Relaxed structures: P-3m1 Pr2O3(0001) on F-43m BP(111)B

3 cells of Pr2O3(0001) on 4 of BP(111)B, with [01-10] along [10-1]; the film is strained by −4.8% and −4.8% in the plane and +6.1% along its normal. The learned potential PET-MAD placed the film on the substrate, for up to three pairs of terminations. DFT then relaxed up to 6 Å on each side of the interface, with the rest of the substrate held and the rest of the film rigid, and the same atoms of each slab alone.

The interface (36 B, 27 O, 36 P and 18 Pr atoms), relaxed in r2SCAN+rVV10:
117
Lattice="6.4021 0 0 -3.201 5.5444 0 0 0 56" pbc="T T F"
B 0.001 0.061 6.782
B -1.555 2.751 6.781
B 1.553 2.755 6.781
P 1.666 0.895 6.959
P 4.736 0.891 6.96
P 3.201 3.703 7.012
P -0.001 3.779 6.957
B 1.612 0.921 9
B 4.798 0.921 9.001
B 0.004 3.706 8.998
B 3.204 3.699 9.053
P 0.004 1.849 9.645
P 3.204 1.844 9.66
P -1.592 4.624 9.659
P 1.598 4.625 9.66
B 0 1.848 11.617
B 3.201 1.848 11.617
B -1.601 4.62 11.617
B 1.601 4.62 11.617
P 0 0 12.271
P 3.201 0 12.271
P -1.601 2.772 12.271
P 1.601 2.772 12.271
B 0 0 14.231
B 3.201 0 14.231
B -1.6 2.772 14.231
B 1.601 2.772 14.231
P 1.601 0.924 14.884
P 4.802 0.924 14.884
P 0 3.696 14.884
P 3.201 3.696 14.884
B 1.601 0.924 16.845
B 4.802 0.924 16.845
B 0 3.696 16.845
B 3.201 3.696 16.845
P 0 1.848 17.498
P 3.201 1.848 17.498
P -1.601 4.62 17.498
P 1.601 4.62 17.498
B 0 1.848 19.458
B 3.201 1.848 19.458
B -1.601 4.62 19.458
B 1.601 4.62 19.458
P 0 0 20.112
P 3.201 0 20.112
P -1.6 2.772 20.112
P 1.601 2.772 20.112
B 0 0 22.072
B 3.201 0 22.072
B -1.601 2.772 22.072
B 1.601 2.772 22.072
P 1.601 0.924 22.725
P 4.802 0.924 22.725
P 0 3.696 22.725
P 3.201 3.696 22.725
B 1.601 0.921 24.697
B 4.808 0.94 24.686
B -0.013 3.683 24.697
B 3.206 3.699 24.675
P 3.199 1.853 25.332
P 1.59 4.628 25.258
P 0.017 1.833 25.414
P -1.605 4.623 25.367
B 1.564 4.657 27.143
B 3.237 1.863 27.278
B -1.605 4.605 27.349
B -0.016 1.841 27.479
P 1.655 2.861 27.939
P 3.223 0 27.98
P -1.608 2.787 28.046
P 3.133 5.437 28.005
B 2.3 4.17 29.418
Pr 3.455 1.665 30.465
O 2.261 3.983 30.739
O -0.934 1.786 31.38
O -0.928 5.522 31.365
Pr 0.074 3.682 32.29
Pr 0.208 0.055 32.372
O 1.399 5.164 33.746
O 1.004 1.835 33.771
O -1.81 3.854 33.766
Pr 2.327 3.614 35.348
Pr -0.867 1.79 35.379
Pr -0.859 5.469 35.375
O 3.404 1.77 36.091
O -3.001 5.475 36.119
O 0.198 3.626 36.154
O -0.868 1.777 37.878
O 2.333 3.625 37.878
O -0.868 5.473 37.878
Pr 3.4 1.776 38.623
Pr 0.199 3.624 38.623
Pr -3.002 5.473 38.623
O 1.269 1.777 40.207
O -1.932 3.625 40.207
O 1.269 5.473 40.207
Pr -0.866 1.777 41.793
Pr 2.335 3.625 41.793
Pr -0.866 5.473 41.793
O 3.402 1.777 42.538
O 0.201 3.625 42.538
O -3 5.473 42.538
O -0.867 1.778 44.314
O 2.334 3.626 44.314
O -0.867 5.474 44.314
Pr 3.398 1.776 45.092
Pr 0.197 3.624 45.092
Pr -3.004 5.472 45.092
O 1.272 1.784 46.693
O -1.929 3.633 46.693
O 1.272 5.481 46.693
Pr -0.867 1.778 48.318
Pr 2.334 3.626 48.318
Pr -0.866 5.474 48.318
O 3.402 1.778 49.102
O 0.201 3.626 49.102
O -3 5.474 49.102

The strained slab of P-3m1 Pr2O3(0001) alone (27 O and 18 Pr atoms), relaxed in r2SCAN+rVV10:
45
Lattice="6.4021 0 0 -3.201 5.5444 0 0 0 32" pbc="T T F"
O -0.88 1.798 7.217
O 2.321 3.647 7.217
O -0.88 5.495 7.217
Pr 3.388 1.799 7.99
Pr 0.187 3.647 7.989
Pr -3.014 5.495 7.99
O 1.254 1.798 9.582
O -1.947 3.647 9.582
O 1.255 5.495 9.582
Pr -0.88 1.798 11.16
Pr 2.321 3.646 11.16
Pr -0.88 5.494 11.16
O 3.388 1.798 11.916
O 0.187 3.646 11.917
O -3.014 5.494 11.917
O -0.88 1.797 13.67
O 2.321 3.646 13.67
O -0.88 5.494 13.67
Pr 3.388 1.797 14.415
Pr 0.187 3.645 14.415
Pr -3.014 5.493 14.415
O 1.256 1.798 16
O -1.945 3.646 16
O 1.256 5.494 16
Pr -0.878 1.798 17.586
Pr 2.323 3.646 17.586
Pr -0.878 5.494 17.586
O 3.39 1.797 18.33
O 0.189 3.645 18.33
O -3.013 5.494 18.33
O -0.88 1.798 20.107
O 2.321 3.647 20.107
O -0.88 5.495 20.107
Pr 3.385 1.796 20.885
Pr 0.184 3.645 20.885
Pr -3.017 5.493 20.885
O 1.259 1.805 22.485
O -1.942 3.653 22.485
O 1.259 5.501 22.485
Pr -0.879 1.798 24.11
Pr 2.322 3.647 24.11
Pr -0.879 5.495 24.11
O 3.39 1.798 24.894
O 0.189 3.647 24.894
O -3.013 5.495 24.894

The interface (36 B, 27 O, 36 P and 18 Pr atoms), relaxed in r2SCAN+rVV10:
117
Lattice="6.4021 0 0 -3.201 5.5444 0 0 0 57.6" pbc="T T F"
P 1.612 4.647 7.289
B 4.804 0.757 8.686
B 0.177 3.83 8.684
B 3.059 3.818 8.675
B 1.6 0.954 8.976
P -0.013 1.893 9.167
P 3.226 1.886 9.171
P -1.586 4.637 9.152
P 1.617 4.649 9.673
B -1.616 4.62 11.24
B -0.015 1.879 11.271
B 3.204 1.881 11.272
B 1.603 4.63 11.529
P -1.609 2.798 11.934
P 0.017 0.033 11.975
P 3.171 0.026 11.959
P 1.598 2.768 11.982
B 0 0 13.932
B 3.201 0 13.932
B -1.6 2.772 13.932
B 1.601 2.772 13.932
P 1.601 0.924 14.585
P 4.802 0.924 14.585
P 0 3.696 14.585
P 3.201 3.696 14.585
B 1.601 0.924 16.546
B 4.802 0.924 16.546
B 0 3.696 16.546
B 3.201 3.696 16.546
P 0 1.848 17.199
P 3.201 1.848 17.199
P -1.601 4.62 17.199
P 1.601 4.62 17.199
B 0 1.848 19.159
B 3.201 1.848 19.159
B -1.601 4.62 19.159
B 1.601 4.62 19.159
P 0 0 19.812
P 3.201 0 19.812
P -1.6 2.772 19.812
P 1.601 2.772 19.812
B 0 0 21.773
B 3.201 0 21.773
B -1.601 2.772 21.773
B 1.601 2.772 21.773
P 1.601 0.924 22.426
P 4.802 0.924 22.426
P 0 3.696 22.426
P 3.201 3.696 22.426
B 1.601 0.924 24.386
B 4.802 0.924 24.386
B 0 3.696 24.386
B 3.201 3.696 24.386
P 0 1.848 25.04
P 3.201 1.848 25.04
P -1.601 4.62 25.04
P 1.601 4.62 25.04
B 3.203 1.845 26.912
B 0.001 1.847 27.037
B -1.6 4.617 27.042
B 1.598 4.625 27.05
P 1.638 2.752 27.646
P 0.007 0.002 27.68
P 3.189 0.045 27.682
P 4.765 2.748 27.665
B 2.162 2.442 29.484
B 4.217 2.444 29.532
B 3.151 0.707 29.556
B -3.156 5.523 29.626
P 4.879 0.857 30.331
P 1.491 0.986 30.535
P 3.162 3.745 30.458
O 5.04 0.761 31.968
O -1.051 4.394 32.561
Pr -0.107 2.54 33.15
Pr 3.197 4.511 33.307
Pr 3.079 0.729 33.373
O 2.039 2.691 33.75
O 0.896 0.542 34.814
O 4.565 2.571 34.753
O 0.946 4.844 34.873
Pr 2.082 2.677 36.299
Pr 5.3 0.817 36.462
Pr -1.087 4.511 36.451
O 3.123 0.874 37.159
O 0.026 2.675 37.167
O 3.154 4.455 37.15
O 5.301 0.822 38.934
O 2.1 2.671 38.934
O -1.101 4.519 38.934
Pr 3.167 0.822 39.679
Pr -0.034 2.67 39.679
Pr 3.167 4.518 39.679
O 1.036 0.823 41.264
O 4.237 2.671 41.264
O 1.036 4.519 41.264
Pr 5.303 0.823 42.85
Pr 2.102 2.671 42.85
Pr -1.099 4.519 42.85
O 3.169 0.822 43.594
O -0.032 2.671 43.594
O 3.169 4.519 43.594
O 5.302 0.824 45.37
O 2.101 2.672 45.37
O -1.1 4.52 45.37
Pr 3.165 0.822 46.148
Pr -0.036 2.67 46.148
Pr 3.165 4.518 46.148
O 1.039 0.83 47.749
O 4.24 2.678 47.749
O 1.039 4.527 47.749
Pr 5.302 0.824 49.374
Pr 2.101 2.672 49.374
Pr -1.1 4.52 49.374
O 3.169 0.824 50.158
O -0.032 2.672 50.158
O 3.169 4.52 50.158
